Relaxed structures from a DFT study of interstitial As at the Σ7 (321)[-111] symmetric tilt grain boundary in diamond-cubic Si

They can include metastable forms and reference structures, such as a clean host or a free molecule. Learned potentials proposed many of the starting structures, and made any amorphous part.

A periodic cell (AsSi252, net moment 1 μB), relaxed in r2SCAN:
253
Lattice="12.5729 -5.8805 0 3.1432 11.7609 0 0 0 30.6674" pbc="T T T"
Si 2.672 0.823 0.229
Si 12.103 0.816 0.232
Si 8.959 6.707 0.23
Si 0.317 0.89 0.317
Si 9.746 0.891 0.325
Si 6.602 6.772 0.318
Si 5.696 -1.131 0.824
Si 2.553 4.747 0.822
Si 11.983 4.743 0.825
Si 3.414 -1.229 1.197
Si 12.845 -1.236 1.197
Si 9.702 4.662 1.21
Si 3.496 2.693 1.319
Si 12.93 2.688 1.317
Si 9.785 8.576 1.319
Si 8.913 -2.48 1.598
Si 5.764 3.406 1.6
Si 2.626 9.281 1.596
Si 8.963 -0.179 2.303
Si 5.819 5.708 2.305
Si 15.251 5.704 2.303
Si 6.655 -0.027 2.626
Si 12.944 5.849 2.623
Si 3.511 5.852 2.626
Si 9 -3.889 3.418
Si 5.853 1.996 3.42
Si 2.713 7.876 3.422
Si 3.534 2.171 3.558
Si 12.966 2.168 3.556
Si 9.823 8.055 3.559
Si 3.561 -1.591 3.699
Si 12.992 -1.598 3.694
Si 9.848 4.3 3.69
Si 12.183 4.264 4.146
Si 5.896 -1.611 4.152
Si 2.753 4.267 4.153
Si 0.342 0.365 4.502
Si 9.772 0.368 4.494
Si 6.627 6.25 4.505
Si 2.672 0.361 4.671
Si 12.103 0.353 4.662
Si 8.958 6.246 4.672
Si 12.236 -3.338 5.193
Si 9.089 2.553 5.163
Si 5.949 8.427 5.195
Si 9.912 -3.319 5.446
Si 6.767 2.567 5.447
Si 3.625 8.443 5.453
Si 9.025 -1.225 6.063
Si 5.881 4.657 6.077
Si 15.313 4.656 6.075
Si 6.679 -1.187 6.271
Si 3.536 4.688 6.273
Si 12.969 4.685 6.261
Si 12.97 0.846 6.815
Si 3.537 0.857 6.827
Si 9.825 6.741 6.826
Si 5.905 0.92 6.896
Si 2.766 6.795 6.902
Si 12.195 6.79 6.887
Si 9.848 2.979 7.403
Si 12.991 -2.92 7.454
Si 6.703 8.844 7.454
Si 2.757 2.946 7.616
Si 12.185 2.934 7.585
Si 9.041 8.829 7.61
Si 9.845 -0.788 8.22
Si 6.699 5.09 8.242
Si 3.557 10.97 8.239
Si 2.771 -0.834 8.255
Si 12.205 -0.836 8.255
Si 9.058 5.047 8.25
Si 9.05 1.323 8.89
Si 9.84 -4.567 9.038
Si 12.199 -4.581 8.966
Si 6.694 1.333 9.049
Si 5.91 7.181 8.967
Si 3.553 7.205 9.059
Si 9.049 -2.456 9.688
Si 5.907 3.439 9.732
Si 12.987 3.364 9.747
Si 2.766 9.316 9.724
Si 6.693 -2.497 9.777
Si 3.551 3.384 9.786
Si 3.553 -0.41 10.437
Si 12.992 -0.41 10.439
Si 9.845 5.472 10.434
Si 12.2 5.472 10.437
Si 5.902 -0.375 10.462
Si 2.773 5.505 10.485
Si 9.851 1.741 11.062
Si 12.988 -4.187 11.178
Si 2.775 1.676 11.211
Si 12.209 1.681 11.192
Si 6.695 7.574 11.177
Si 9.054 7.556 11.199
Si 9.844 -2.034 11.84
Si 12.201 -2.092 11.875
Si 9.055 3.795 11.873
Si 6.697 3.863 11.901
Si 3.555 9.74 11.894
Si 5.908 9.669 11.876
Si 9.031 0.082 12.488
Si 6.687 0.057 12.632
Si 12.987 5.887 12.601
Si 3.556 5.942 12.665
Si 5.905 5.936 12.712
Si 15.336 5.93 12.703
Si 9.065 -3.75 13.237
Si 3.577 2.094 13.389
Si 13.017 2.104 13.375
Si 5.935 2.194 13.356
Si 9.851 7.965 13.376
Si 2.802 8.086 13.366
Si 5.904 -1.686 14.024
Si 12.985 -1.682 14.047
Si 2.78 4.199 14.045
Si 12.201 4.198 14.043
Si 6.684 10.07 14.046
Si 9.829 4.19 14.055
Si 9.82 0.507 14.633
Si 2.737 0.389 14.803
Si 12.153 0.401 14.762
Si 9.012 6.269 14.81
Si 0.412 0.463 14.939
Si 6.683 6.349 14.948
Si 9.902 -3.346 15.366
Si 6.726 2.663 15.538
Si 12.244 -3.287 15.614
Si 9.084 2.557 15.6
Si 3.592 8.546 15.555
Si 5.955 8.483 15.64
Si 9.116 -1.252 15.974
Si 6.824 -1.265 16.121
Si 3.68 4.628 16.157
Si 13.126 4.621 16.152
Si 5.972 4.712 16.523
Si 2.839 10.601 16.522
Si 2.731 6.688 16.644
Si 12.174 6.682 16.639
Si 5.92 0.8 16.656
Si 3.646 0.087 16.919
Si 12.989 0.108 16.93
Si 9.907 5.934 16.931
Si 12.964 -2.205 17.638
Si 9.863 3.604 17.63
Si 6.753 9.546 17.639
As 10.081 -0.066 17.715
Si 5.93 -2.367 17.971
Si 2.712 3.52 17.96
Si 12.173 3.514 17.966
Si 3.525 1.493 18.749
Si 12.963 1.486 18.78
Si 9.824 7.351 18.759
Si 5.852 1.327 18.897
Si 2.714 7.195 18.893
Si 12.143 7.236 18.883
Si 5.833 5.072 19.044
Si 15.26 5.084 19.039
Si 3.494 5.097 19.49
Si 12.92 5.124 19.485
Si 6.569 -0.774 19.56
Si 8.911 -0.729 19.593
Si 5.916 9.006 19.846
Si 12.189 -2.754 19.866
Si 9.053 3.106 19.884
Si 6.721 3.124 20.035
Si 3.579 9.008 20.009
Si 9.865 -2.793 20.134
Si 6.589 6.824 20.544
Si 0.299 0.944 20.55
Si 2.627 0.927 20.797
Si 12.056 0.934 20.84
Si 8.916 6.813 20.809
Si 9.719 1.032 20.876
Si 12.941 -1.165 21.446
Si 9.796 4.72 21.439
Si 3.483 -1.17 21.456
Si 2.717 4.683 21.621
Si 12.147 4.69 21.618
Si 5.818 -1.196 21.68
Si 5.854 2.637 22.197
Si 2.725 8.522 22.184
Si 8.992 -3.279 22.266
Si 3.484 2.574 22.256
Si 12.931 2.587 22.265
Si 9.763 8.455 22.277
Si 12.12 -5.355 22.82
Si 5.837 6.41 22.812
Si 6.623 0.553 23.014
Si 8.966 0.573 23.039
Si 3.498 6.426 22.966
Si 12.925 6.397 23.011
Si 12.127 -1.602 23.615
Si 6.623 4.328 23.626
Si 8.984 4.287 23.618
Si 3.473 10.204 23.633
Si 5.824 10.16 23.622
Si 9.767 -1.561 23.673
Si 12.914 -3.696 24.336
Si 6.623 8.067 24.337
Si 2.699 2.162 24.417
Si 12.139 2.172 24.432
Si 8.981 8.045 24.434
Si 9.779 2.238 24.461
Si 3.48 0.054 25.104
Si 12.923 0.056 25.094
Si 9.775 5.938 25.105
Si 2.706 5.987 25.139
Si 5.831 0.111 25.173
Si 12.131 5.969 25.174
Si 8.979 -1.99 25.842
Si 3.484 3.865 25.838
Si 5.837 3.902 25.811
Si 2.693 9.778 25.818
Si 6.624 -2.012 25.851
Si 12.917 3.855 25.868
Si 12.129 -4.092 26.547
Si 5.841 7.671 26.547
Si 9.768 -4.078 26.589
Si 6.621 1.82 26.589
Si 8.983 1.815 26.629
Si 3.481 7.689 26.571
Si 2.698 -0.375 27.269
Si 12.134 -0.374 27.263
Si 9.776 -0.3 27.266
Si 8.988 5.507 27.273
Si 6.63 5.578 27.251
Si 3.487 11.457 27.253
Si 5.845 -2.45 28.026
Si 2.704 3.428 28.017
Si 12.133 3.42 28.041
Si 12.928 -2.448 28.065
Si 9.785 3.452 28.123
Si 6.64 9.314 28.069
Si 3.463 1.289 28.722
Si 12.898 1.281 28.727
Si 9.752 7.172 28.723
Si 2.682 7.268 28.746
Si 5.819 1.393 28.757
Si 12.111 7.264 28.758
Si 6.629 -0.709 29.399
Si 8.999 -0.712 29.429
Si 3.486 5.166 29.396
Si 5.855 5.17 29.42
Si 12.918 5.164 29.406
Si 15.286 5.168 29.421
Si 9.82 -2.794 30.162
Si 6.674 3.092 30.165
Si 3.533 8.967 30.157
Si 12.145 -2.867 30.291
Si 8.997 3.023 30.328
Si 5.857 8.896 30.294

A periodic cell (AsSi252, net moment 1 μB), relaxed in r2SCAN:
253
Lattice="12.5729 -5.8805 0 3.1432 11.7609 0 0 0 30.6674" pbc="T T T"
Si 2.676 0.82 0.229
Si 12.106 0.812 0.24
Si 8.963 6.705 0.23
Si 0.32 0.885 0.32
Si 9.749 0.888 0.328
Si 6.606 6.769 0.317
Si 5.7 -1.133 0.824
Si 2.555 4.744 0.825
Si 11.988 4.741 0.833
Si 3.419 -1.231 1.198
Si 12.847 -1.239 1.204
Si 9.706 4.661 1.212
Si 3.5 2.691 1.32
Si 12.933 2.685 1.323
Si 9.79 8.575 1.319
Si 8.917 -2.483 1.6
Si 5.766 3.405 1.599
Si 2.63 9.279 1.6
Si 8.967 -0.182 2.305
Si 5.822 5.707 2.304
Si 15.256 5.702 2.307
Si 6.66 -0.027 2.625
Si 12.949 5.846 2.632
Si 3.515 5.852 2.627
Si 9.005 -3.89 3.421
Si 5.859 1.996 3.419
Si 2.718 7.875 3.426
Si 3.539 2.171 3.559
Si 12.971 2.166 3.563
Si 9.827 8.056 3.559
Si 3.565 -1.589 3.7
Si 12.997 -1.598 3.699
Si 9.854 4.301 3.691
Si 5.9 -1.609 4.153
Si 2.758 4.267 4.154
Si 12.188 4.261 4.156
Si 0.347 0.368 4.506
Si 9.777 0.368 4.495
Si 6.631 6.252 4.503
Si 2.676 0.363 4.673
Si 12.108 0.353 4.67
Si 8.962 6.247 4.671
Si 12.241 -3.335 5.199
Si 9.095 2.554 5.16
Si 5.953 8.429 5.195
Si 9.917 -3.318 5.448
Si 6.773 2.57 5.445
Si 3.63 8.447 5.456
Si 9.031 -1.223 6.065
Si 5.886 4.66 6.075
Si 15.318 4.66 6.08
Si 6.685 -1.183 6.271
Si 3.541 4.691 6.272
Si 12.974 4.682 6.272
Si 12.974 0.847 6.824
Si 3.544 0.863 6.827
Si 9.829 6.745 6.823
Si 5.912 0.926 6.894
Si 2.77 6.797 6.902
Si 12.2 6.79 6.888
Si 9.855 2.984 7.397
Si 12.996 -2.913 7.46
Si 6.707 8.849 7.452
Si 12.191 2.932 7.604
Si 2.762 2.952 7.617
Si 9.046 8.833 7.607
Si 9.851 -0.784 8.221
Si 6.704 5.096 8.237
Si 9.063 5.051 8.244
Si 3.563 10.979 8.242
Si 2.776 -0.827 8.252
Si 12.21 -0.83 8.268
Si 9.062 1.331 8.884
Si 9.845 -4.567 9.038
Si 12.203 -4.572 8.973
Si 6.704 1.342 9.045
Si 5.914 7.186 8.964
Si 3.557 7.21 9.057
Si 9.053 -2.456 9.684
Si 5.913 3.447 9.728
Si 2.77 9.32 9.72
Si 6.698 -2.489 9.773
Si 3.557 3.393 9.787
Si 12.993 3.36 9.773
Si 3.559 -0.4 10.431
Si 9.849 5.479 10.425
Si 12.203 5.475 10.438
Si 5.909 -0.365 10.455
Si 12.996 -0.405 10.458
Si 2.777 5.515 10.488
Si 9.871 1.757 11.049
Si 12.992 -4.173 11.186
Si 2.778 1.685 11.208
Si 12.227 1.68 11.242
Si 6.7 7.583 11.172
Si 9.058 7.563 11.192
Si 9.846 -2.034 11.835
Si 12.202 -2.081 11.901
Si 9.063 3.806 11.865
Si 6.704 3.876 11.896
Si 3.556 9.746 11.886
Si 5.91 9.678 11.864
Si 9.051 0.094 12.456
Si 6.71 0.081 12.616
Si 12.99 5.89 12.601
Si 5.91 5.947 12.708
Si 15.339 5.934 12.695
Si 3.561 5.957 12.666
Si 9.066 -3.746 13.24
Si 5.94 2.207 13.347
Si 3.583 2.106 13.382
Si 9.852 7.977 13.368
Si 2.816 8.103 13.379
Si 13.028 2.098 13.456
Si 3.575 -1.657 14.012
Si 5.921 -1.662 13.989
Si 2.767 4.208 14.025
Si 9.832 4.211 14.043
Si 12.98 -1.675 14.084
Si 12.205 4.208 14.051
Si 9.841 0.534 14.584
Si 2.741 0.401 14.793
Si 9.016 6.282 14.803
Si 12.179 0.384 14.886
Si 0.414 0.468 14.926
Si 6.686 6.361 14.944
Si 9.892 -3.328 15.373
Si 6.715 2.683 15.53
Si 3.699 8.641 15.521
Si 12.232 -3.308 15.62
Si 9.082 2.578 15.577
Si 6.04 8.525 15.616
Si 9.09 -1.219 15.912
Si 6.809 -1.25 16.091
Si 3.603 4.656 16.144
Si 13.138 4.625 16.157
Si 5.92 4.736 16.514
Si 2.853 10.628 16.525
Si 5.917 0.816 16.645
Si 12.185 6.688 16.645
Si 2.894 6.814 16.608
Si 3.646 0.099 16.911
Si 9.92 5.944 16.921
Si 12.175 -0.112 17.245
Si 9.861 3.616 17.605
Si 6.779 9.562 17.64
Si 12.885 -2.322 17.706
As 9.83 0.099 17.661
Si 5.957 -2.345 17.97
Si 12.171 3.489 17.95
Si 2.65 3.552 17.96
Si 3.508 1.515 18.73
Si 12.948 1.443 18.763
Si 2.685 7.166 18.847
Si 9.822 7.357 18.75
Si 5.847 1.33 18.889
Si 12.137 7.211 18.892
Si 5.826 5.068 19.037
Si 15.254 5.079 19.045
Si 3.489 5.092 19.487
Si 12.912 5.095 19.483
Si 6.624 -0.758 19.554
Si 8.982 -0.769 19.631
Si 5.895 8.992 19.827
Si 12.179 -2.833 19.933
Si 9.06 3.094 19.866
Si 6.726 3.122 20.023
Si 3.545 8.984 19.989
Si 9.863 -2.846 20.173
Si 6.583 6.818 20.537
Si 0.307 0.891 20.597
Si 2.637 0.918 20.788
Si 8.913 6.806 20.799
Si 12.09 0.942 20.863
Si 9.751 1.031 20.883
Si 3.488 -1.184 21.436
Si 9.795 4.71 21.43
Si 12.938 -1.181 21.454
Si 2.712 4.677 21.62
Si 12.146 4.677 21.623
Si 5.83 -1.207 21.658
Si 3.491 2.567 22.248
Si 5.862 2.63 22.189
Si 2.73 8.513 22.187
Si 8.986 -3.302 22.296
Si 12.941 2.586 22.295
Si 9.759 8.443 22.276
Si 5.839 6.403 22.81
Si 12.123 -5.383 22.852
Si 6.627 0.542 23.004
Si 8.974 0.564 23.038
Si 3.499 6.416 22.968
Si 12.926 6.376 23.027
Si 12.129 -1.612 23.625
Si 6.627 4.321 23.622
Si 8.988 4.28 23.614
Si 3.487 10.183 23.644
Si 5.839 10.155 23.614
Si 9.769 -1.571 23.681
Si 12.919 -3.706 24.345
Si 6.625 8.06 24.336
Si 2.706 2.157 24.413
Si 8.981 8.037 24.434
Si 9.78 2.231 24.463
Si 12.14 2.164 24.451
Si 3.489 0.049 25.099
Si 12.926 0.046 25.104
Si 9.777 5.929 25.105
Si 2.708 5.98 25.143
Si 5.839 0.106 25.168
Si 12.132 5.953 25.187
Si 6.627 -2.019 25.85
Si 8.982 -1.997 25.849
Si 3.488 3.858 25.838
Si 5.842 3.896 25.809
Si 2.699 9.762 25.826
Si 12.922 3.845 25.885
Si 5.844 7.665 26.548
Si 9.772 -4.086 26.593
Si 12.133 -4.1 26.555
Si 6.625 1.814 26.588
Si 8.986 1.81 26.632
Si 3.485 7.677 26.58
Si 2.704 -0.379 27.266
Si 12.137 -0.382 27.271
Si 9.779 -0.305 27.27
Si 8.991 5.501 27.274
Si 6.633 5.573 27.251
Si 3.493 11.448 27.255
Si 5.849 -2.455 28.026
Si 2.708 3.422 28.018
Si 12.932 -2.454 28.072
Si 9.789 3.447 28.127
Si 12.138 3.413 28.054
Si 6.644 9.31 28.069
Si 3.468 1.284 28.722
Si 12.901 1.273 28.735
Si 9.756 7.168 28.723
Si 5.823 1.389 28.756
Si 2.685 7.26 28.753
Si 12.115 7.258 28.762
Si 6.632 -0.713 29.399
Si 9.002 -0.715 29.433
Si 3.49 5.159 29.399
Si 5.858 5.166 29.42
Si 12.924 5.16 29.414
Si 15.291 5.163 29.424
Si 9.824 -2.798 30.164
Si 6.678 3.088 30.165
Si 3.538 8.962 30.161
Si 12.149 -2.871 30.297
Si 9.001 3.02 30.332
Si 5.862 8.894 30.295

A periodic cell (Si252), relaxed in r2SCAN:
252
Lattice="12.5729 -5.8805 0 3.1432 11.7609 0 0 0 30.6674" pbc="T T T"
Si 2.68 0.82 0.222
Si 12.11 0.82 0.222
Si 8.967 6.7 0.222
Si 0.322 0.886 0.311
Si 9.751 0.886 0.312
Si 6.608 6.767 0.311
Si 5.705 -1.136 0.822
Si 2.561 4.744 0.821
Si 11.991 4.744 0.822
Si 3.422 -1.233 1.194
Si 12.851 -1.233 1.195
Si 9.708 4.647 1.194
Si 3.505 2.689 1.319
Si 12.935 2.689 1.319
Si 9.792 8.569 1.319
Si 8.919 -2.481 1.596
Si 5.776 3.4 1.596
Si 2.632 9.28 1.596
Si 8.97 -0.176 2.305
Si 5.827 5.704 2.304
Si 15.256 5.704 2.305
Si 6.661 -0.03 2.628
Si 3.518 5.851 2.628
Si 12.947 5.85 2.628
Si 9.006 -3.885 3.425
Si 5.863 1.996 3.425
Si 2.72 7.876 3.425
Si 3.541 2.171 3.562
Si 12.971 2.172 3.562
Si 9.828 8.052 3.562
Si 3.565 -1.59 3.705
Si 12.995 -1.59 3.705
Si 9.851 4.29 3.704
Si 5.901 -1.612 4.158
Si 2.758 4.268 4.158
Si 12.187 4.268 4.158
Si 0.345 0.368 4.511
Si 9.775 0.368 4.511
Si 6.631 6.249 4.511
Si 2.677 0.363 4.681
Si 12.107 0.363 4.681
Si 8.963 6.243 4.68
Si 12.237 -3.333 5.205
Si 9.094 2.547 5.205
Si 5.951 8.427 5.205
Si 9.912 -3.315 5.461
Si 6.768 2.565 5.462
Si 3.625 8.446 5.461
Si 9.027 -1.221 6.089
Si 5.884 4.659 6.089
Si 15.313 4.659 6.089
Si 6.68 -1.189 6.282
Si 3.537 4.691 6.282
Si 12.966 4.691 6.282
Si 3.538 0.857 6.842
Si 12.968 0.857 6.843
Si 9.824 6.738 6.842
Si 5.908 0.918 6.915
Si 2.765 6.799 6.915
Si 12.195 6.799 6.915
Si 12.989 -2.915 7.469
Si 9.845 2.965 7.469
Si 6.702 8.846 7.469
Si 2.756 2.949 7.626
Si 12.185 2.949 7.627
Si 9.042 8.829 7.627
Si 2.77 -0.832 8.276
Si 9.841 -0.787 8.258
Si 12.201 -0.831 8.277
Si 9.058 5.049 8.276
Si 6.697 5.093 8.258
Si 3.553 10.974 8.258
Si 12.194 -4.575 8.986
Si 9.051 1.305 8.986
Si 5.908 7.186 8.986
Si 9.835 -4.551 9.074
Si 6.692 1.33 9.075
Si 3.549 7.21 9.074
Si 9.046 -2.441 9.746
Si 5.903 3.44 9.746
Si 2.758 9.32 9.746
Si 6.69 -2.494 9.799
Si 3.547 3.386 9.799
Si 12.975 3.386 9.799
Si 3.553 -0.407 10.462
Si 5.908 -0.373 10.496
Si 12.984 -0.407 10.463
Si 2.766 5.508 10.496
Si 9.841 5.474 10.463
Si 12.196 5.508 10.497
Si 12.978 -4.179 11.199
Si 2.767 1.681 11.225
Si 9.835 1.7 11.2
Si 12.197 1.68 11.227
Si 6.693 7.581 11.199
Si 9.054 7.561 11.226
Si 12.19 -2.084 11.905
Si 9.832 -2.015 11.917
Si 9.048 3.795 11.903
Si 6.689 3.866 11.917
Si 3.545 9.747 11.916
Si 5.904 9.675 11.903
Si 6.685 0.062 12.677
Si 9.034 0.057 12.723
Si 3.545 5.943 12.676
Si 5.894 5.938 12.724
Si 12.974 5.943 12.678
Si 15.324 5.938 12.724
Si 9.068 -3.677 13.376
Si 3.566 2.1 13.402
Si 12.997 2.1 13.404
Si 5.924 2.203 13.376
Si 9.852 7.981 13.404
Si 2.782 8.084 13.376
Si 5.905 -1.678 14.058
Si 12.965 -1.679 14.077
Si 2.763 4.203 14.056
Si 9.822 4.199 14.076
Si 12.193 4.202 14.057
Si 6.677 10.08 14.076
Si 2.717 0.401 14.818
Si 12.142 0.402 14.819
Si 9.003 6.28 14.819
Si 0.391 0.474 14.954
Si 9.817 0.473 14.953
Si 6.677 6.353 14.954
Si 12.219 -3.282 15.646
Si 9.861 -3.215 15.556
Si 9.073 2.599 15.646
Si 6.714 2.666 15.556
Si 3.573 8.546 15.556
Si 5.932 8.479 15.645
Si 6.836 -1.26 16.155
Si 3.69 4.623 16.154
Si 13.123 4.622 16.155
Si 9.12 -1.163 16.529
Si 5.973 4.72 16.529
Si 2.833 10.599 16.528
Si 5.892 0.796 16.652
Si 2.744 6.679 16.652
Si 12.178 6.677 16.653
Si 3.622 0.084 16.93
Si 13.047 0.087 16.93
Si 9.908 5.965 16.93
Si 12.998 -2.218 17.639
Si 9.858 3.66 17.638
Si 6.713 9.541 17.638
Si 5.879 -2.366 17.961
Si 2.735 3.516 17.961
Si 12.167 3.514 17.961
Si 3.533 1.49 18.757
Si 12.962 1.488 18.761
Si 9.82 7.369 18.759
Si 5.855 1.314 18.895
Si 2.711 7.192 18.896
Si 12.142 7.194 18.896
Si 8.975 -0.805 19.038
Si 5.833 5.075 19.04
Si 15.262 5.076 19.038
Si 6.638 -0.783 19.491
Si 3.497 5.097 19.493
Si 12.925 5.097 19.491
Si 12.195 -2.764 19.845
Si 9.053 3.116 19.844
Si 5.908 8.997 19.844
Si 9.862 -2.758 20.014
Si 6.721 3.121 20.014
Si 3.575 9.002 20.012
Si 0.303 0.938 20.539
Si 9.732 0.937 20.539
Si 6.589 6.819 20.54
Si 2.629 0.92 20.794
Si 12.057 0.92 20.797
Si 8.915 6.8 20.795
Si 3.512 -1.174 21.422
Si 12.943 -1.174 21.423
Si 9.8 4.706 21.423
Si 5.86 -1.207 21.615
Si 2.717 4.674 21.616
Si 12.147 4.674 21.615
Si 9.002 -3.253 22.176
Si 3.488 2.566 22.248
Si 5.859 2.628 22.176
Si 12.918 2.567 22.249
Si 9.775 8.447 22.249
Si 2.716 8.508 22.175
Si 12.124 -5.361 22.803
Si 8.98 0.519 22.803
Si 5.838 6.4 22.803
Si 6.64 0.536 22.96
Si 3.498 6.417 22.96
Si 12.928 6.417 22.959
Si 9.769 -1.564 23.61
Si 12.13 -1.608 23.592
Si 6.626 4.316 23.61
Si 8.987 4.272 23.592
Si 3.482 10.196 23.609
Si 5.843 10.153 23.592
Si 12.919 -3.701 24.32
Si 9.775 2.179 24.319
Si 6.632 8.06 24.32
Si 2.705 2.155 24.408
Si 12.134 2.155 24.409
Si 8.991 8.036 24.408
Si 3.494 0.045 25.08
Si 12.924 0.045 25.08
Si 5.85 0.099 25.133
Si 9.781 5.926 25.08
Si 2.707 5.979 25.132
Si 12.137 5.979 25.132
Si 6.631 -2.023 25.831
Si 8.986 -1.989 25.796
Si 3.488 3.858 25.83
Si 5.843 3.891 25.796
Si 12.917 3.858 25.831
Si 2.699 9.772 25.796
Si 12.134 -4.096 26.533
Si 8.991 1.784 26.533
Si 5.848 7.665 26.533
Si 9.772 -4.076 26.56
Si 6.629 1.804 26.56
Si 3.486 7.685 26.56
Si 9.779 -0.31 27.237
Si 6.636 5.57 27.237
Si 3.492 11.45 27.237
Si 2.708 -0.381 27.25
Si 12.138 -0.381 27.25
Si 8.995 5.5 27.25
Si 5.853 -2.458 28.011
Si 2.71 3.423 28.01
Si 12.139 3.423 28.011
Si 12.933 -2.453 28.058
Si 9.789 3.427 28.057
Si 6.646 9.308 28.057
Si 3.472 1.282 28.709
Si 12.902 1.282 28.71
Si 5.831 1.385 28.737
Si 9.758 7.163 28.71
Si 2.688 7.265 28.737
Si 12.117 7.265 28.737
Si 6.634 -0.718 29.391
Si 9.004 -0.715 29.41
Si 3.49 5.163 29.391
Si 5.861 5.166 29.41
Si 12.92 5.163 29.391
Si 15.291 5.165 29.41
Si 9.825 -2.796 30.152
Si 6.681 3.085 30.153
Si 3.538 8.965 30.153
Si 12.15 -2.868 30.288
Si 9.007 3.012 30.288
Si 5.864 8.893 30.288
